Relaxed structures from a DFT study of these cases:
- a 2-atom Ti cluster on bare GaN(10-10)
- a single Ti adatom on bare GaN(10-10)
- a 3-atom Ti cluster on bare GaN(10-10)
- a 4-atom Ti cluster on bare GaN(10-10)
- a 5-atom Ti cluster on bare GaN(10-10)
- a 6-atom Ti cluster on bare GaN(10-10)

They can include metastable forms and reference structures, such as a clean host or a free molecule. Learned potentials proposed many of the starting structures, and made any amorphous part.

A slab (Ga48N48Ti, net moment 2 μB), relaxed in r2SCAN+rVV10 with the first 48 atoms held:
97
Lattice="10.8451 0 0 -4.9375 9.0948 0 0 0 27.6" pbc="T T F"
N 8.517 0.959 2
N 0.464 2.475 2
N 3.256 3.991 2
N 6.048 5.507 2
N -2.005 7.022 2
N 0.787 8.538 2
Ga 1.319 0.9 2.248
Ga 4.111 2.416 2.248
Ga 6.903 3.932 2.248
Ga -1.15 5.448 2.248
Ga 1.642 6.964 2.248
Ga 4.434 8.479 2.248
Ga 6.825 0.746 2.797
Ga -1.228 2.262 2.797
Ga 1.564 3.778 2.797
Ga 4.356 5.293 2.797
Ga -3.697 6.809 2.797
Ga -0.904 8.325 2.797
N 3.105 0.939 2.882
N 5.898 2.455 2.882
N -2.156 3.97 2.882
N 0.637 5.486 2.882
N 3.429 7.002 2.882
N -4.624 8.518 2.882
N 7.118 0.207 4.729
N -0.935 1.723 4.729
N 1.857 3.238 4.729
N 4.649 4.754 4.729
N -3.404 6.27 4.729
N -0.612 7.786 4.729
Ga -0.011 0.02 4.779
Ga 2.781 1.536 4.779
Ga 5.573 3.052 4.779
Ga -2.48 4.567 4.779
Ga 0.312 6.083 4.779
Ga 3.105 7.599 4.779
N 1.699 0.199 5.649
Ga 8.215 1.514 5.622
N 4.491 1.715 5.649
Ga 0.162 3.03 5.622
N 7.284 3.231 5.649
Ga 2.955 4.546 5.622
N -0.77 4.747 5.649
Ga 5.747 6.062 5.622
N 2.023 6.263 5.649
Ga -2.306 7.578 5.622
N 4.815 7.778 5.649
Ga 0.486 9.093 5.622
Ga 1.412 0.771 7.479
N 8.507 0.951 7.476
Ga 4.181 2.264 7.524
N 0.471 2.478 7.477
Ga 6.963 3.795 7.503
N 3.267 3.996 7.494
Ga -1.066 5.322 7.504
N 6.044 5.509 7.467
Ga 1.73 6.828 7.527
N -2.001 7.027 7.466
Ga 4.494 8.33 7.479
N 0.77 8.532 7.501
Ga 9.579 2.324 8.302
N -4.627 8.53 8.329
Ga 6.798 0.768 8.361
N 3.068 0.949 8.442
N 5.877 2.475 8.414
Ga 1.555 3.815 8.356
N -2.175 4.006 8.366
Ga 4.37 5.329 8.392
N 0.632 5.518 8.413
Ga -3.689 6.808 8.381
N 3.441 7.042 8.447
Ga -0.949 8.323 8.416
Ga 10.805 0.051 10.078
N 9.887 1.731 10.176
N -3.377 6.243 10.174
N 7.144 0.164 10.275
Ga 5.565 3.019 10.346
N 1.876 3.204 10.258
Ga -2.469 4.546 10.288
N 4.675 4.755 10.277
Ga 0.348 6.07 10.347
N -0.644 7.751 10.3
Ga 2.781 1.478 10.352
Ga 3.179 7.568 10.375
Ga 5.338 0.108 10.9
Ga 8.119 1.673 10.866
Ga 0.083 3.167 10.874
Ga 2.893 4.681 10.893
N 4.474 1.688 11.144
N 7.274 3.245 11.115
N -0.768 4.747 11.106
N 1.52 0.294 11.23
Ga 5.826 6.04 11.187
N 2.058 6.272 11.154
N 4.932 7.862 11.219
Ga -2.282 7.402 11.371
Ti -4.391 8.343 12.436

A slab (Ga48N48Ti, net moment 2 μB), relaxed in r2SCAN+rVV10 with the first 48 atoms held:
97
Lattice="10.8451 0 0 -4.9375 9.0948 0 0 0 27.6" pbc="T T F"
N 8.517 0.959 2
N 0.464 2.475 2
N 3.256 3.991 2
N 6.048 5.507 2
N -2.005 7.022 2
N 0.787 8.538 2
Ga 1.319 0.9 2.248
Ga 4.111 2.416 2.248
Ga 6.903 3.932 2.248
Ga -1.15 5.448 2.248
Ga 1.642 6.964 2.248
Ga 4.434 8.479 2.248
Ga 6.825 0.746 2.797
Ga -1.228 2.262 2.797
Ga 1.564 3.778 2.797
Ga 4.356 5.293 2.797
Ga -3.697 6.809 2.797
Ga -0.904 8.325 2.797
N 3.105 0.939 2.882
N 5.898 2.455 2.882
N -2.156 3.97 2.882
N 0.637 5.486 2.882
N 3.429 7.002 2.882
N -4.624 8.518 2.882
N 7.118 0.207 4.729
N -0.935 1.723 4.729
N 1.857 3.238 4.729
N 4.649 4.754 4.729
N -3.404 6.27 4.729
N -0.612 7.786 4.729
Ga -0.011 0.02 4.779
Ga 2.781 1.536 4.779
Ga 5.573 3.052 4.779
Ga -2.48 4.567 4.779
Ga 0.312 6.083 4.779
Ga 3.105 7.599 4.779
N 1.699 0.199 5.649
Ga 8.215 1.514 5.622
N 4.491 1.715 5.649
Ga 0.162 3.03 5.622
N 7.284 3.231 5.649
Ga 2.955 4.546 5.622
N -0.77 4.747 5.649
Ga 5.747 6.062 5.622
N 2.023 6.263 5.649
Ga -2.306 7.578 5.622
N 4.815 7.778 5.649
Ga 0.486 9.093 5.622
Ga 1.378 0.751 7.479
N 8.499 0.953 7.501
Ga 4.205 2.287 7.479
N 0.454 2.467 7.476
Ga 6.974 3.78 7.523
N 3.263 3.993 7.477
Ga -1.089 5.311 7.503
N 6.059 5.512 7.493
Ga 1.726 6.838 7.504
N -2.009 7.025 7.468
Ga 4.521 8.344 7.526
N 0.791 8.542 7.467
N 3.102 0.95 8.328
Ga 1.526 3.84 8.301
Ga 6.78 0.744 8.417
Ga 9.59 2.284 8.361
N 5.861 2.465 8.441
N 8.67 3.991 8.414
Ga 4.347 5.331 8.356
N 0.617 5.521 8.366
Ga -3.683 6.845 8.391
N 3.424 7.034 8.412
Ga -0.896 8.324 8.383
N -4.612 8.558 8.447
Ga 2.751 1.567 10.077
N 1.833 3.247 10.176
N -0.586 7.757 10.176
N 7.087 0.171 10.301
N -0.909 1.679 10.275
Ga 8.357 4.534 10.345
N 4.668 4.72 10.257
Ga 0.324 6.061 10.288
N -3.378 6.27 10.275
Ga 3.14 7.585 10.346
Ga 5.574 2.994 10.351
Ga -4.873 9.084 10.375
Ga 8.13 1.623 10.9
Ga 0.066 3.188 10.868
Ga 2.875 4.681 10.876
Ga 5.684 6.197 10.892
N 7.267 3.203 11.143
N -0.779 4.761 11.115
N 2.024 6.261 11.106
N 1.818 0.281 11.219
N 4.31 1.815 11.229
Ga -2.229 7.551 11.184
N 4.85 7.788 11.154
Ga 0.515 8.913 11.377
Ti 3.341 0.766 12.433

A slab (Ga48N48Ti, net moment 2 μB), relaxed in PBEsol with the first 48 atoms held:
97
Lattice="10.8451 0 0 -4.9375 9.0948 0 0 0 27.6" pbc="T T F"
N 8.517 0.959 2
N 0.464 2.475 2
N 3.256 3.991 2
N 6.048 5.507 2
N -2.005 7.022 2
N 0.787 8.538 2
Ga 1.319 0.9 2.248
Ga 4.111 2.416 2.248
Ga 6.903 3.932 2.248
Ga -1.15 5.448 2.248
Ga 1.642 6.964 2.248
Ga 4.434 8.479 2.248
Ga 6.825 0.746 2.797
Ga -1.228 2.262 2.797
Ga 1.564 3.778 2.797
Ga 4.356 5.293 2.797
Ga -3.697 6.809 2.797
Ga -0.904 8.325 2.797
N 3.105 0.939 2.882
N 5.898 2.455 2.882
N -2.156 3.97 2.882
N 0.637 5.486 2.882
N 3.429 7.002 2.882
N -4.624 8.518 2.882
N 7.118 0.207 4.729
N -0.935 1.723 4.729
N 1.857 3.238 4.729
N 4.649 4.754 4.729
N -3.404 6.27 4.729
N -0.612 7.786 4.729
Ga -0.011 0.02 4.779
Ga 2.781 1.536 4.779
Ga 5.573 3.052 4.779
Ga -2.48 4.567 4.779
Ga 0.312 6.083 4.779
Ga 3.105 7.599 4.779
N 1.699 0.199 5.649
Ga 8.215 1.514 5.622
N 4.491 1.715 5.649
Ga 0.162 3.03 5.622
N 7.284 3.231 5.649
Ga 2.955 4.546 5.622
N -0.77 4.747 5.649
Ga 5.747 6.062 5.622
N 2.023 6.263 5.649
Ga -2.306 7.578 5.622
N 4.815 7.778 5.649
Ga 0.486 9.093 5.622
Ga 1.378 0.752 7.482
N 8.5 0.954 7.505
Ga 4.205 2.287 7.482
N 0.454 2.467 7.479
Ga 6.973 3.781 7.529
N 3.264 3.994 7.48
Ga -1.091 5.31 7.507
N 6.058 5.513 7.5
Ga 1.727 6.838 7.507
N -2.011 7.025 7.47
Ga 4.521 8.343 7.531
N 0.792 8.544 7.469
N 3.103 0.948 8.335
Ga 1.527 3.841 8.308
Ga 6.782 0.744 8.426
Ga 9.591 2.286 8.372
N 8.668 3.994 8.425
Ga 4.346 5.33 8.37
N 0.617 5.523 8.371
Ga -3.681 6.844 8.405
N 3.422 7.035 8.424
Ga -0.896 8.32 8.387
N 5.859 2.465 8.452
N -4.612 8.558 8.456
Ga 2.752 1.578 10.079
N 1.834 3.254 10.18
N -0.582 7.75 10.177
N 7.08 0.172 10.315
N -0.909 1.68 10.287
N 4.669 4.718 10.274
Ga 0.328 6.054 10.294
N -3.371 6.277 10.297
Ga 5.573 2.992 10.363
Ga 8.359 4.535 10.359
Ga 3.137 7.586 10.359
Ga -4.88 9.082 10.378
Ga 8.127 1.628 10.906
Ga 0.07 3.188 10.89
Ga 2.875 4.682 10.904
Ga 5.685 6.202 10.901
N -0.78 4.764 11.14
N 2.021 6.267 11.132
N 1.804 0.305 11.246
N 7.263 3.208 11.166
Ga -2.205 7.547 11.227
N 4.848 7.792 11.176
N 4.307 1.807 11.253
Ga 0.493 8.913 11.381
Ti 3.29 0.769 12.418

A slab (Ga48N48Ti, net moment 2 μB), relaxed in rev-vdW-DF2 with the first 48 atoms held:
97
Lattice="10.8451 0 0 -4.9375 9.0948 0 0 0 27.6" pbc="T T F"
N 8.517 0.959 2
N 0.464 2.475 2
N 3.256 3.991 2
N 6.048 5.507 2
N -2.005 7.022 2
N 0.787 8.538 2
Ga 1.319 0.9 2.248
Ga 4.111 2.416 2.248
Ga 6.903 3.932 2.248
Ga -1.15 5.448 2.248
Ga 1.642 6.964 2.248
Ga 4.434 8.479 2.248
Ga 6.825 0.746 2.797
Ga -1.228 2.262 2.797
Ga 1.564 3.778 2.797
Ga 4.356 5.293 2.797
Ga -3.697 6.809 2.797
Ga -0.904 8.325 2.797
N 3.105 0.939 2.882
N 5.898 2.455 2.882
N -2.156 3.97 2.882
N 0.637 5.486 2.882
N 3.429 7.002 2.882
N -4.624 8.518 2.882
N 7.118 0.207 4.729
N -0.935 1.723 4.729
N 1.857 3.238 4.729
N 4.649 4.754 4.729
N -3.404 6.27 4.729
N -0.612 7.786 4.729
Ga -0.011 0.02 4.779
Ga 2.781 1.536 4.779
Ga 5.573 3.052 4.779
Ga -2.48 4.567 4.779
Ga 0.312 6.083 4.779
Ga 3.105 7.599 4.779
N 1.699 0.199 5.649
Ga 8.215 1.514 5.622
N 4.491 1.715 5.649
Ga 0.162 3.03 5.622
N 7.284 3.231 5.649
Ga 2.955 4.546 5.622
N -0.77 4.747 5.649
Ga 5.747 6.062 5.622
N 2.023 6.263 5.649
Ga -2.306 7.578 5.622
N 4.815 7.778 5.649
Ga 0.486 9.093 5.622
Ga 1.379 0.747 7.5
N 8.499 0.955 7.52
Ga 4.208 2.284 7.5
N 0.454 2.467 7.493
Ga 6.975 3.778 7.548
N 3.264 3.994 7.494
Ga -1.089 5.307 7.524
N 6.058 5.514 7.513
Ga 1.728 6.836 7.524
N -2.011 7.027 7.486
Ga 4.522 8.34 7.549
N 0.79 8.545 7.486
Ga 1.529 3.837 8.342
N 3.104 0.947 8.371
Ga 9.594 2.281 8.405
Ga 4.348 5.325 8.403
N 0.616 5.524 8.407
Ga -3.679 6.84 8.438
Ga -0.893 8.314 8.428
Ga 6.784 0.74 8.46
N 5.859 2.466 8.49
N 8.668 3.993 8.461
N 3.422 7.035 8.461
N -4.612 8.559 8.494
Ga 2.757 1.569 10.128
N 1.835 3.251 10.224
N -0.585 7.757 10.236
N -0.91 1.681 10.332
N 4.668 4.72 10.318
Ga 0.329 6.054 10.342
N -3.372 6.276 10.339
N 7.08 0.171 10.361
Ga 5.574 2.99 10.417
Ga 8.359 4.53 10.409
Ga 3.142 7.582 10.41
Ga -4.878 9.08 10.432
Ga 8.131 1.619 10.993
Ga 0.077 3.179 10.978
Ga 2.878 4.671 10.991
Ga 5.69 6.193 10.989
N 7.261 3.209 11.244
N -0.781 4.767 11.211
N 2.019 6.268 11.205
N 1.801 0.312 11.32
N 4.297 1.82 11.331
Ga -2.203 7.525 11.318
N 4.848 7.793 11.254
Ga 0.511 8.895 11.475
Ti 3.28 0.782 12.502

A slab (Ga48N48Ti2, net moment 2 μB), relaxed in r2SCAN+rVV10 with the first 48 atoms held:
98
Lattice="10.8451 0 0 -4.9375 9.0948 0 0 0 27.6" pbc="T T F"
N 8.517 0.959 2
N 0.464 2.475 2
N 3.256 3.991 2
N 6.048 5.507 2
N -2.005 7.022 2
N 0.787 8.538 2
Ga 1.319 0.9 2.248
Ga 4.111 2.416 2.248
Ga 6.903 3.932 2.248
Ga -1.15 5.448 2.248
Ga 1.642 6.964 2.248
Ga 4.434 8.479 2.248
Ga 6.825 0.746 2.797
Ga -1.228 2.262 2.797
Ga 1.564 3.778 2.797
Ga 4.356 5.293 2.797
Ga -3.697 6.809 2.797
Ga -0.904 8.325 2.797
N 3.105 0.939 2.882
N 5.898 2.455 2.882
N -2.156 3.97 2.882
N 0.637 5.486 2.882
N 3.429 7.002 2.882
N -4.624 8.518 2.882
N 7.118 0.207 4.729
N -0.935 1.723 4.729
N 1.857 3.238 4.729
N 4.649 4.754 4.729
N -3.404 6.27 4.729
N -0.612 7.786 4.729
Ga -0.011 0.02 4.779
Ga 2.781 1.536 4.779
Ga 5.573 3.052 4.779
Ga -2.48 4.567 4.779
Ga 0.312 6.083 4.779
Ga 3.105 7.599 4.779
N 1.699 0.199 5.649
Ga 8.215 1.514 5.622
N 4.491 1.715 5.649
Ga 0.162 3.03 5.622
N 7.284 3.231 5.649
Ga 2.955 4.546 5.622
N -0.77 4.747 5.649
Ga 5.747 6.062 5.622
N 2.023 6.263 5.649
Ga -2.306 7.578 5.622
N 4.815 7.778 5.649
Ga 0.486 9.093 5.622
Ga 1.398 0.762 7.497
N 8.519 0.956 7.471
Ga 4.159 2.267 7.514
N 0.485 2.487 7.49
Ga 6.963 3.822 7.492
N 3.262 3.998 7.482
Ga -1.051 5.327 7.514
N 6.037 5.526 7.468
Ga 1.715 6.822 7.497
N -2.014 7.02 7.481
Ga 4.51 8.341 7.459
N 0.766 8.527 7.49
Ga 6.785 0.799 8.306
Ga -1.25 2.324 8.307
N 3.063 0.934 8.443
N 5.873 2.482 8.359
Ga 1.599 3.808 8.422
N -2.165 4.005 8.359
Ga 4.37 5.297 8.435
N 0.663 5.519 8.444
Ga 7.138 6.8 8.435
N 3.438 7.035 8.386
Ga -0.949 8.312 8.42
N 6.187 8.529 8.386
Ga 10.737 0.056 10.143
Ga 3.129 7.701 10.143
N 7.106 0.262 10.201
N 9.87 1.763 10.203
N 4.675 4.708 10.222
N -3.378 6.225 10.222
Ga 5.546 2.991 10.258
N 1.901 3.199 10.297
Ga -2.415 4.557 10.257
N -0.601 7.726 10.293
Ga 2.734 1.432 10.361
Ga 0.426 6.065 10.36
Ga 5.328 0.11 10.899
Ga 8.101 1.725 10.889
Ga 0.12 3.173 10.9
N 4.452 1.684 11.117
N 7.24 3.31 11.102
N -0.724 4.766 11.119
N 1.47 0.231 11.258
N 2.124 6.472 11.259
Ga 3.112 4.323 11.416
Ga 5.976 5.64 11.405
Ga -2.196 7.317 11.419
N 4.703 7.987 11.369
Ti 3.598 6.609 12.402
Ti -4.381 8.16 12.399

A slab (Ga48N48Ti2, net moment 2 μB), relaxed in r2SCAN+rVV10 with the first 48 atoms held:
98
Lattice="10.8451 0 0 -4.9375 9.0948 0 0 0 27.6" pbc="T T F"
N 8.517 0.959 2
N 0.464 2.475 2
N 3.256 3.991 2
N 6.048 5.507 2
N -2.005 7.022 2
N 0.787 8.538 2
Ga 1.319 0.9 2.248
Ga 4.111 2.416 2.248
Ga 6.903 3.932 2.248
Ga -1.15 5.448 2.248
Ga 1.642 6.964 2.248
Ga 4.434 8.479 2.248
Ga 6.825 0.746 2.797
Ga -1.228 2.262 2.797
Ga 1.564 3.778 2.797
Ga 4.356 5.293 2.797
Ga -3.697 6.809 2.797
Ga -0.904 8.325 2.797
N 3.105 0.939 2.882
N 5.898 2.455 2.882
N -2.156 3.97 2.882
N 0.637 5.486 2.882
N 3.429 7.002 2.882
N -4.624 8.518 2.882
N 7.118 0.207 4.729
N -0.935 1.723 4.729
N 1.857 3.238 4.729
N 4.649 4.754 4.729
N -3.404 6.27 4.729
N -0.612 7.786 4.729
Ga -0.011 0.02 4.779
Ga 2.781 1.536 4.779
Ga 5.573 3.052 4.779
Ga -2.48 4.567 4.779
Ga 0.312 6.083 4.779
Ga 3.105 7.599 4.779
N 1.699 0.199 5.649
Ga 8.215 1.514 5.622
N 4.491 1.715 5.649
Ga 0.162 3.03 5.622
N 7.284 3.231 5.649
Ga 2.955 4.546 5.622
N -0.77 4.747 5.649
Ga 5.747 6.062 5.622
N 2.023 6.263 5.649
Ga -2.306 7.578 5.622
N 4.815 7.778 5.649
Ga 0.486 9.093 5.622
Ga 1.385 0.766 7.537
N 8.543 0.954 7.462
Ga 4.142 2.277 7.469
N 0.452 2.486 7.504
Ga 7.006 3.831 7.467
N 3.247 4 7.481
Ga -1.072 5.303 7.541
N 6.042 5.518 7.48
Ga 1.7 6.808 7.484
N -2.011 7.026 7.497
Ga 4.537 8.345 7.485
N 0.783 8.523 7.468
N 5.906 2.44 8.223
Ga 6.838 0.761 8.303
N 3.42 7.017 8.347
N 3.099 0.975 8.444
Ga 9.58 2.277 8.415
Ga 1.559 3.816 8.401
N 8.659 3.995 8.445
Ga 4.349 5.302 8.42
Ga 7.114 6.834 8.396
Ga -0.915 8.356 8.365
N 0.635 5.533 8.458
N 6.186 8.547 8.457
Ga 5.647 2.975 9.995
Ga 3.072 7.658 10.102
N 7.111 0.256 10.172
N 4.694 4.663 10.2
N 9.844 1.699 10.305
N 1.836 3.243 10.271
N -3.379 6.282 10.252
N -0.567 7.799 10.296
Ga 10.806 0.003 10.38
Ga 2.779 1.548 10.375
Ga 8.353 4.54 10.381
Ga 0.362 6.065 10.383
Ga 5.374 0.198 10.903
Ga 0.051 3.155 10.899
Ga -2.374 7.738 10.888
N 1.682 0.209 11.159
N 4.542 1.837 11.169
N 7.133 3.271 11.19
N -0.767 4.762 11.16
N 2.117 6.357 11.223
N 4.706 7.734 11.186
Ga 8.109 1.585 11.316
Ga 2.936 4.467 11.3
Ga 5.838 6.045 11.265
Ti 5.221 3.806 12.322
Ti 3.632 6.686 12.429

A slab (Ga48N48Ti2), relaxed in r2SCAN+rVV10 with the first 48 atoms held:
98
Lattice="10.8451 0 0 -4.9375 9.0948 0 0 0 27.6" pbc="T T F"
N 8.517 0.959 2
N 0.464 2.475 2
N 3.256 3.991 2
N 6.048 5.507 2
N -2.005 7.022 2
N 0.787 8.538 2
Ga 1.319 0.9 2.248
Ga 4.111 2.416 2.248
Ga 6.903 3.932 2.248
Ga -1.15 5.448 2.248
Ga 1.642 6.964 2.248
Ga 4.434 8.479 2.248
Ga 6.825 0.746 2.797
Ga -1.228 2.262 2.797
Ga 1.564 3.778 2.797
Ga 4.356 5.293 2.797
Ga -3.697 6.809 2.797
Ga -0.904 8.325 2.797
N 3.105 0.939 2.882
N 5.898 2.455 2.882
N -2.156 3.97 2.882
N 0.637 5.486 2.882
N 3.429 7.002 2.882
N -4.624 8.518 2.882
N 7.118 0.207 4.729
N -0.935 1.723 4.729
N 1.857 3.238 4.729
N 4.649 4.754 4.729
N -3.404 6.27 4.729
N -0.612 7.786 4.729
Ga -0.011 0.02 4.779
Ga 2.781 1.536 4.779
Ga 5.573 3.052 4.779
Ga -2.48 4.567 4.779
Ga 0.312 6.083 4.779
Ga 3.105 7.599 4.779
N 1.699 0.199 5.649
Ga 8.215 1.514 5.622
N 4.491 1.715 5.649
Ga 0.162 3.03 5.622
N 7.284 3.231 5.649
Ga 2.955 4.546 5.622
N -0.77 4.747 5.649
Ga 5.747 6.062 5.622
N 2.023 6.263 5.649
Ga -2.306 7.578 5.622
N 4.815 7.778 5.649
Ga 0.486 9.093 5.622
Ga 1.372 0.743 7.501
N 8.518 0.965 7.495
Ga 4.161 2.325 7.47
N 0.481 2.474 7.493
Ga 7.005 3.803 7.501
N 3.235 4.03 7.509
Ga -1.067 5.32 7.478
N 6.038 5.492 7.494
Ga 1.712 6.835 7.458
N -2.011 7.025 7.493
Ga 4.496 8.338 7.479
N 0.782 8.547 7.474
Ga 6.786 0.786 8.356
N 3.093 0.975 8.354
Ga -1.178 2.241 8.437
N 5.874 2.486 8.356
Ga 1.533 3.825 8.445
N -2.105 3.961 8.383
N 0.618 5.562 8.385
Ga 7.138 6.756 8.438
N 3.375 7.058 8.386
Ga -0.918 8.378 8.356
N 6.201 8.471 8.383
Ga 4.333 5.345 8.451
Ga 2.769 1.505 10.171
Ga 5.61 3.05 10.173
Ga -2.169 4.533 10.239
Ga 0.304 6.278 10.181
Ga 2.951 7.711 10.182
Ga 5.758 8.832 10.239
N 6.994 0.298 10.274
N 9.882 1.528 10.299
N 1.791 3.164 10.252
N 4.742 4.769 10.261
N -3.229 6.188 10.294
N -0.623 7.94 10.276
Ga 8.13 1.684 10.932
Ga -2.406 7.739 10.933
N 1.569 0.237 11.065
N 7.327 3.361 11.068
N -0.522 4.813 11.13
N 2.091 6.14 11.098
N 4.625 7.609 11.13
N 4.413 1.862 11.16
Ga 5.341 0.153 11.386
Ti 1.234 4.38 11.55
Ti 4.034 5.898 11.562
Ga 0.44 1.943 11.74
Ga 6.521 5.238 11.765
Ga 3.671 3.255 12.317

A slab (Ga48N48Ti2, net moment 2 μB), relaxed in PBEsol with the first 48 atoms held:
98
Lattice="10.8451 0 0 -4.9375 9.0948 0 0 0 27.6" pbc="T T F"
N 8.517 0.959 2
N 0.464 2.475 2
N 3.256 3.991 2
N 6.048 5.507 2
N -2.005 7.022 2
N 0.787 8.538 2
Ga 1.319 0.9 2.248
Ga 4.111 2.416 2.248
Ga 6.903 3.932 2.248
Ga -1.15 5.448 2.248
Ga 1.642 6.964 2.248
Ga 4.434 8.479 2.248
Ga 6.825 0.746 2.797
Ga -1.228 2.262 2.797
Ga 1.564 3.778 2.797
Ga 4.356 5.293 2.797
Ga -3.697 6.809 2.797
Ga -0.904 8.325 2.797
N 3.105 0.939 2.882
N 5.898 2.455 2.882
N -2.156 3.97 2.882
N 0.637 5.486 2.882
N 3.429 7.002 2.882
N -4.624 8.518 2.882
N 7.118 0.207 4.729
N -0.935 1.723 4.729
N 1.857 3.238 4.729
N 4.649 4.754 4.729
N -3.404 6.27 4.729
N -0.612 7.786 4.729
Ga -0.011 0.02 4.779
Ga 2.781 1.536 4.779
Ga 5.573 3.052 4.779
Ga -2.48 4.567 4.779
Ga 0.312 6.083 4.779
Ga 3.105 7.599 4.779
N 1.699 0.199 5.649
Ga 8.215 1.514 5.622
N 4.491 1.715 5.649
Ga 0.162 3.03 5.622
N 7.284 3.231 5.649
Ga 2.955 4.546 5.622
N -0.77 4.747 5.649
Ga 5.747 6.062 5.622
N 2.023 6.263 5.649
Ga -2.306 7.578 5.622
N 4.815 7.778 5.649
Ga 0.486 9.093 5.622
Ga 1.383 0.767 7.546
N 8.548 0.959 7.466
Ga 4.134 2.273 7.462
N 0.45 2.488 7.521
Ga 7.014 3.836 7.461
N 3.238 3.995 7.478
Ga -1.068 5.3 7.548
N 6.048 5.522 7.477
Ga 1.694 6.81 7.487
N -2.011 7.024 7.511
Ga 4.539 8.352 7.488
N 0.776 8.523 7.47
N 5.915 2.43 8.204
Ga 6.848 0.747 8.317
Ga 1.562 3.812 8.429
Ga 4.338 5.319 8.379
Ga 7.111 6.835 8.415
N 3.413 7.029 8.356
Ga -0.911 8.354 8.387
N 3.103 0.979 8.467
Ga 9.58 2.26 8.461
N 8.656 3.988 8.464
N 0.637 5.533 8.477
N 6.184 8.548 8.475
Ga 5.602 2.991 9.931
N 4.668 4.662 10.142
Ga 3.062 7.674 10.116
N 7.114 0.276 10.177
N 1.86 3.255 10.318
N -3.4 6.269 10.281
N -0.567 7.8 10.328
Ga 10.803 0.005 10.401
Ga 2.772 1.544 10.393
N 9.83 1.694 10.355
Ga 8.374 4.548 10.372
Ga 0.369 6.058 10.403
Ga 5.4 0.192 10.946
Ga 0.057 3.142 10.927
Ga -2.384 7.729 10.907
N 1.683 0.207 11.192
N 4.553 1.855 11.212
N 7.063 3.378 11.248
N -0.765 4.756 11.186
N 4.71 7.712 11.222
Ga 3.042 4.453 11.318
Ga 5.798 5.94 11.269
N 2.118 6.368 11.271
Ga 8.127 1.462 11.611
Ti 5.469 3.536 12.276
Ti 3.618 6.706 12.421

A slab (Ga48N48Ti2, net moment 2 μB), relaxed in rev-vdW-DF2 with the first 48 atoms held:
98
Lattice="10.8451 0 0 -4.9375 9.0948 0 0 0 27.6" pbc="T T F"
N 8.517 0.959 2
N 0.464 2.475 2
N 3.256 3.991 2
N 6.048 5.507 2
N -2.005 7.022 2
N 0.787 8.538 2
Ga 1.319 0.9 2.248
Ga 4.111 2.416 2.248
Ga 6.903 3.932 2.248
Ga -1.15 5.448 2.248
Ga 1.642 6.964 2.248
Ga 4.434 8.479 2.248
Ga 6.825 0.746 2.797
Ga -1.228 2.262 2.797
Ga 1.564 3.778 2.797
Ga 4.356 5.293 2.797
Ga -3.697 6.809 2.797
Ga -0.904 8.325 2.797
N 3.105 0.939 2.882
N 5.898 2.455 2.882
N -2.156 3.97 2.882
N 0.637 5.486 2.882
N 3.429 7.002 2.882
N -4.624 8.518 2.882
N 7.118 0.207 4.729
N -0.935 1.723 4.729
N 1.857 3.238 4.729
N 4.649 4.754 4.729
N -3.404 6.27 4.729
N -0.612 7.786 4.729
Ga -0.011 0.02 4.779
Ga 2.781 1.536 4.779
Ga 5.573 3.052 4.779
Ga -2.48 4.567 4.779
Ga 0.312 6.083 4.779
Ga 3.105 7.599 4.779
N 1.699 0.199 5.649
Ga 8.215 1.514 5.622
N 4.491 1.715 5.649
Ga 0.162 3.03 5.622
N 7.284 3.231 5.649
Ga 2.955 4.546 5.622
N -0.77 4.747 5.649
Ga 5.747 6.062 5.622
N 2.023 6.263 5.649
Ga -2.306 7.578 5.622
N 4.815 7.778 5.649
Ga 0.486 9.093 5.622
N 8.546 0.962 7.481
Ga 4.138 2.268 7.482
N 0.45 2.489 7.537
Ga 7.015 3.831 7.48
N 3.239 3.994 7.489
N 6.048 5.521 7.489
Ga 1.693 6.808 7.504
N -2.013 7.023 7.525
Ga 4.541 8.352 7.504
N 0.776 8.526 7.486
Ga 1.385 0.765 7.567
Ga -1.066 5.296 7.567
N 5.912 2.435 8.253
Ga 6.85 0.746 8.358
Ga 4.339 5.316 8.407
N 3.413 7.03 8.383
Ga -0.911 8.348 8.419
N 3.103 0.978 8.506
Ga 9.584 2.255 8.498
Ga 1.567 3.806 8.464
N 8.657 3.987 8.498
N 0.638 5.531 8.514
Ga 7.113 6.827 8.452
N 6.185 8.546 8.512
Ga 5.598 3.012 9.988
N 7.125 0.271 10.227
N 4.66 4.685 10.185
Ga 3.071 7.661 10.157
N 7.443 6.263 10.33
Ga 2.778 1.536 10.449
N 9.834 1.692 10.402
N 1.869 3.254 10.365
Ga -2.465 4.542 10.421
N -0.569 7.792 10.367
Ga 10.807 -0.001 10.454
Ga 0.373 6.051 10.457
Ga 5.414 0.168 11.015
Ga 0.069 3.131 11.012
Ga -2.381 7.713 10.995
N 1.685 0.205 11.27
N 4.566 1.84 11.291
N 7.071 3.367 11.31
N -0.764 4.753 11.263
N 2.114 6.377 11.344
N 4.709 7.715 11.293
Ga 3.061 4.431 11.41
Ga 5.805 5.913 11.362
Ga 8.148 1.441 11.717
Ti 5.512 3.453 12.392
Ti 3.606 6.73 12.504
